Relaxed surfaces of AuInO2 (P63/mmc)

Miller indices refer to the conventional cell with roughly a = 3.3 Å, c = 12.3 Å. A slab's termination, or an adsorbate's site, needn't be the most stable one. Unless it was free, the lattice is the bulk crystal's, which may come from another functional.

A (10-10) slab (8 Au, 8 In and 16 O atoms), relaxed in r2SCAN:
32
Lattice="3.3194 0 0 0 12.3655 0 0 0 24.8805" pbc="T T F"
O 0 7.223 7.191
O 0 11.325 7.191
Au 0 9.274 7.262
In 1.66 6.389 8.133
In 1.66 12.159 8.133
O 0 1.033 9
Au 0 3.091 9.046
O 0 5.149 9
O 1.66 7.22 10.117
Au 1.66 9.274 10.149
O 1.66 11.329 10.117
In 0 0.059 10.994
In 0 6.124 10.994
O 1.66 1.048 11.972
Au 1.66 3.091 11.987
O 1.66 5.135 11.972
O 0 7.231 12.908
Au 0 9.274 12.893
O 0 11.317 12.908
In 1.66 6.241 13.886
In 1.66 12.307 13.886
Au 0 3.091 14.732
O 0 1.037 14.764
O 0 5.146 14.764
Au 1.66 9.274 15.834
O 1.66 7.216 15.881
O 1.66 11.332 15.881
In 0 0.206 16.747
In 0 5.976 16.747
Au 1.66 3.091 17.619
O 1.66 1.04 17.69
O 1.66 5.142 17.69

A (21-30) slab (20 Au, 20 In and 40 O atoms), relaxed in r2SCAN:
80
Lattice="8.7823 0 0 0 12.3655 0 0 0 24.8431" pbc="T T F"
O 0.748 7.214 7.188
O 0.748 11.334 7.188
Au 0.808 9.274 7.274
In 2.429 0.006 7.689
In 2.429 6.177 7.689
O 4.142 1.059 7.842
O 4.142 5.124 7.842
Au 4.023 3.091 7.902
O 6.312 7.246 8.278
O 6.312 11.302 8.278
Au 6.34 9.274 8.354
In 8.157 6.45 8.669
In 8.157 12.099 8.669
O 1.097 1.039 9.014
O 1.097 5.143 9.014
Au 1.082 3.091 9.068
O 3.137 7.233 9.401
Au 3.134 9.274 9.43
O 3.137 11.316 9.401
In 5.044 0.035 9.579
In 5.044 6.148 9.579
O 6.93 1.041 10.005
Au 6.941 3.091 10.027
O 6.93 5.142 10.005
O 0.041 7.238 10.543
O 0.041 11.31 10.543
Au 0.048 9.274 10.591
In 1.897 0.05 10.832
In 1.897 6.133 10.832
O 3.797 1.043 11.118
Au 3.806 3.091 11.133
O 3.797 5.14 11.118
O 5.652 7.214 11.474
Au 5.661 9.274 11.485
O 5.652 11.334 11.474
In 7.493 0.034 11.898
In 7.493 6.149 11.898
O 0.607 1.048 12.249
O 0.607 5.135 12.249
Au 0.604 3.091 12.265
O 2.529 7.231 12.594
Au 2.533 9.274 12.578
O 2.529 11.317 12.594
In 4.426 6.216 12.945
In 4.426 12.332 12.945
O 6.267 1.032 13.369
Au 6.258 3.091 13.358
O 6.267 5.151 13.369
O 8.122 7.225 13.725
Au 8.113 9.274 13.711
O 8.122 11.323 13.725
In 1.24 6.233 14.011
In 1.24 12.316 14.011
O 3.096 1.055 14.3
Au 3.088 3.091 14.252
O 3.096 5.127 14.3
O 4.989 7.224 14.838
Au 4.978 9.274 14.817
O 4.989 11.325 14.838
In 6.875 6.217 15.264
In 6.875 12.331 15.264
O 8.781 1.05 15.442
Au 0.003 3.091 15.413
O 8.781 5.133 15.442
O 2.04 7.222 15.829
Au 2.054 9.274 15.776
O 2.04 11.326 15.829
In 3.761 0.267 16.174
In 3.761 5.916 16.174
Au 5.579 3.091 16.489
O 5.606 1.063 16.565
O 5.606 5.12 16.565
Au 7.896 9.274 16.941
O 7.777 7.241 17.001
O 7.777 11.307 17.001
In 0.708 6.188 17.155
In 0.708 12.36 17.155
Au 2.328 3.091 17.569
O 2.388 1.031 17.655
O 2.388 5.152 17.655

A (11-20) slab (14 Au, 14 In and 28 O atoms), relaxed in r2SCAN:
56
Lattice="5.7494 0 0 0 12.3655 0 0 0 24.2982" pbc="T T F"
O 1.731 1.043 7.174
O 1.731 5.14 7.174
O 4.019 7.226 7.174
O 4.019 11.322 7.174
In 0 0 7.311
Au 1.647 3.091 7.256
In 0 6.183 7.311
Au 4.102 9.274 7.256
In 2.875 0 8.738
In 2.875 6.183 8.738
O 4.746 1.062 8.877
Au 4.739 3.091 8.913
O 4.746 5.12 8.877
O 1.003 7.245 8.877
Au 1.01 9.274 8.913
O 1.003 11.303 8.877
In 0 0 10.516
O 1.917 1.036 10.471
Au 1.916 3.091 10.491
O 1.917 5.147 10.471
In 0 6.183 10.516
O 3.833 7.219 10.471
Au 3.833 9.274 10.491
O 3.833 11.33 10.471
In 2.875 0 12.149
O 4.787 1.046 12.149
Au 4.788 3.091 12.149
O 4.787 5.137 12.149
In 2.875 6.183 12.149
O 0.963 7.228 12.149
Au 0.961 9.274 12.149
O 0.963 11.32 12.149
In 0 0 13.782
O 1.917 1.036 13.827
Au 1.916 3.091 13.807
O 1.917 5.147 13.827
In 0 6.183 13.782
O 3.833 7.219 13.827
Au 3.833 9.274 13.807
O 3.833 11.33 13.827
O 4.746 1.062 15.421
Au 4.739 3.091 15.386
O 4.746 5.12 15.421
O 1.003 7.245 15.421
Au 1.01 9.274 15.386
O 1.003 11.303 15.421
In 2.875 0 15.561
In 2.875 6.183 15.561
In 0 0 16.988
Au 1.647 3.091 17.043
In 0 6.183 16.988
Au 4.102 9.274 17.043
O 1.731 1.043 17.124
O 1.731 5.14 17.124
O 4.019 7.226 17.124
O 4.019 11.322 17.124

A (20-21) slab (16 Au, 16 In and 32 O atoms), relaxed in r2SCAN with the first 25 atoms held:
64
Lattice="3.3194 0 0 1.6597 24.8975 0 0 0 25.9973" pbc="T T F"
In 3.319 5.478 10.857
O 1.66 0.26 11.215
Au 1.66 2.296 11.452
O 1.66 18.905 11.453
In 3.319 11.619 11.571
O 1.66 4.332 11.689
Au 1.66 20.942 11.69
O 1.66 22.978 11.927
In 3.319 17.76 12.285
O 1.66 12.543 12.643
O 3.319 6.291 12.881
Au 1.66 14.579 12.88
In 3.319 23.902 12.999
Au 3.319 8.327 13.118
O 1.66 16.615 13.116
O 3.319 10.363 13.354
In 1.66 5.146 13.713
O 1.66 24.826 14.071
Au 3.319 1.964 14.307
O 3.319 18.574 14.309
In 1.66 11.287 14.426
O 3.319 4.001 14.544
Au 3.319 20.61 14.545
O 3.319 22.646 14.782
In 1.66 17.428 15.14
O 3.319 7.026 7.203
Au 3.319 9.047 7.476
O 3.319 11.087 7.636
In 1.66 6.078 8.038
O 3.319 0.83 8.57
O 3.319 19.122 8.579
In 1.66 11.783 8.687
Au 3.319 2.72 8.779
O 3.319 4.788 8.771
Au 3.319 21.135 9.042
O 3.319 23.094 9.3
In 1.66 18.196 9.426
O 3.319 12.86 9.724
Au 3.319 14.886 10.03
In 1.66 24.212 9.992
O 1.66 6.654 10.119
O 3.319 16.921 10.223
Au 1.66 8.667 10.37
O 1.66 10.695 10.548
O 3.319 12.217 15.448
Au 3.319 14.247 15.637
O 1.66 5.951 15.813
O 3.319 16.267 15.896
In 1.66 23.584 15.854
Au 1.66 7.998 15.994
O 1.66 10.035 16.278
In 3.319 4.659 16.573
O 3.319 24.523 16.945
Au 1.66 1.676 17.119
O 1.66 18.166 17.235
In 3.319 11.129 17.305
Au 1.66 20.223 17.349
O 1.66 3.706 17.414
O 1.66 22.254 17.605
In 3.319 16.859 17.965
O 1.66 11.845 18.344
Au 1.66 13.888 18.512
In 3.319 23.202 18.743
O 1.66 15.917 18.805
